Relaxed point defects in Ta4AlC3 (P63/mmc)

Each is one defect in a periodic cell, named by the atoms that it adds and removes. Nearby atoms may have rearranged, and its site needn't be the most stable one. Unless it was free, the lattice is the bulk crystal's, which may come from another functional.

One interstitial O atom (Al14C42OTa56), relaxed in r2SCAN with the lattice free:
113
Lattice="6.2541 5.4162 0 1.5635 -8.1243 0 0 0 -24.1733" pbc="T T T"
Ta 3.128 -3.612 -22.851
Ta 1.563 -6.32 -22.849
Ta 6.256 -3.614 -22.849
Ta 1.565 -0.903 -22.849
Ta 4.695 -0.907 -22.845
Ta 3.124 1.802 -22.845
Ta 6.256 1.808 -22.845
C 1.565 -4.519 -21.579
C 4.695 -4.512 -21.579
C 3.124 -1.805 -21.579
C 6.266 -1.813 -21.573
C 1.554 0.895 -21.573
C 4.692 0.901 -21.585
C 6.255 3.622 -21.573
Ta 3.133 -5.414 -20.38
Ta 1.565 -2.715 -20.38
Ta 4.686 -2.707 -20.38
Ta 0.001 -0.001 -20.378
Ta 3.133 -0.003 -20.383
Ta 6.254 0.004 -20.383
Ta 4.688 2.703 -20.383
Al 1.561 -6.178 -18.136
Al 6.134 -3.686 -18.136
Al 3.128 -3.612 -18.136
Al 1.689 -0.972 -18.136
Al 4.736 -0.907 -18.136
O 0.001 -0.001 -18.136
Al 3.104 1.767 -18.136
Al 6.236 1.843 -18.136
Ta 3.133 -5.414 -15.891
Ta 1.565 -2.716 -15.891
Ta 4.686 -2.707 -15.891
Ta 0.001 -0.001 -15.894
Ta 3.133 -0.003 -15.888
Ta 6.254 0.004 -15.888
Ta 4.688 2.703 -15.888
C 1.565 -4.519 -14.692
C 4.695 -4.512 -14.692
C 3.124 -1.805 -14.692
C 6.266 -1.813 -14.699
C 1.554 0.895 -14.699
C 4.692 0.901 -14.687
C 6.255 3.622 -14.699
Ta 1.563 -6.32 -13.422
Ta 3.128 -3.612 -13.421
Ta 6.256 -3.614 -13.422
Ta 1.565 -0.903 -13.422
Ta 4.695 -0.907 -13.427
Ta 3.124 1.802 -13.427
Ta 6.256 1.808 -13.427
C 3.128 -5.418 -12.087
C 1.564 -2.709 -12.087
C 4.692 -2.709 -12.087
C 0.001 -0.001 -12.083
C 3.129 -0.002 -12.087
C 6.255 -0.001 -12.087
C 4.691 2.706 -12.087
Ta 1.565 -4.515 -10.755
Ta 4.692 -4.514 -10.755
Ta 3.128 -1.807 -10.755
Ta 6.255 -1.807 -10.752
Ta 1.564 0.901 -10.752
Ta 4.692 0.901 -10.756
Ta 6.256 3.61 -10.752
C 1.564 -6.319 -9.481
C 3.128 -3.612 -9.481
C 6.254 -3.614 -9.481
C 1.566 -0.904 -9.481
C 4.692 -0.904 -9.481
C 3.128 1.804 -9.481
C 6.255 1.804 -9.481
Ta 3.128 -5.417 -8.284
Ta 1.565 -2.71 -8.284
Ta 4.691 -2.709 -8.284
Ta 0.001 -0.001 -8.285
Ta 3.128 -0.002 -8.284
Ta 6.256 -0.001 -8.284
Ta 4.691 2.708 -8.284
Al 1.566 -4.515 -6.049
Al 4.691 -4.513 -6.049
Al 3.127 -1.808 -6.049
Al 6.256 -1.807 -6.049
Al 1.564 0.901 -6.049
Al 4.692 0.901 -6.049
Al 6.255 3.611 -6.049
Ta 3.128 -5.417 -3.814
Ta 1.565 -2.71 -3.814
Ta 4.691 -2.709 -3.814
Ta 0.001 -0.001 -3.813
Ta 3.128 -0.002 -3.814
Ta 6.256 -0.001 -3.814
Ta 4.691 2.708 -3.814
C 1.564 -6.319 -2.617
C 3.128 -3.612 -2.617
C 6.254 -3.614 -2.617
C 1.566 -0.904 -2.617
C 4.692 -0.904 -2.617
C 3.128 1.804 -2.617
C 6.255 1.804 -2.617
Ta 1.565 -4.515 -1.343
Ta 4.692 -4.514 -1.343
Ta 3.128 -1.807 -1.343
Ta 6.255 -1.807 -1.346
Ta 1.564 0.901 -1.346
Ta 4.692 0.901 -1.342
Ta 6.256 3.61 -1.346
C 3.128 -5.418 -0.011
C 1.564 -2.709 -0.011
C 4.692 -2.709 -0.011
C 0.001 -0.001 -0.015
C 3.129 -0.002 -0.012
C 6.255 -0.001 -0.012
C 4.691 2.706 -0.012
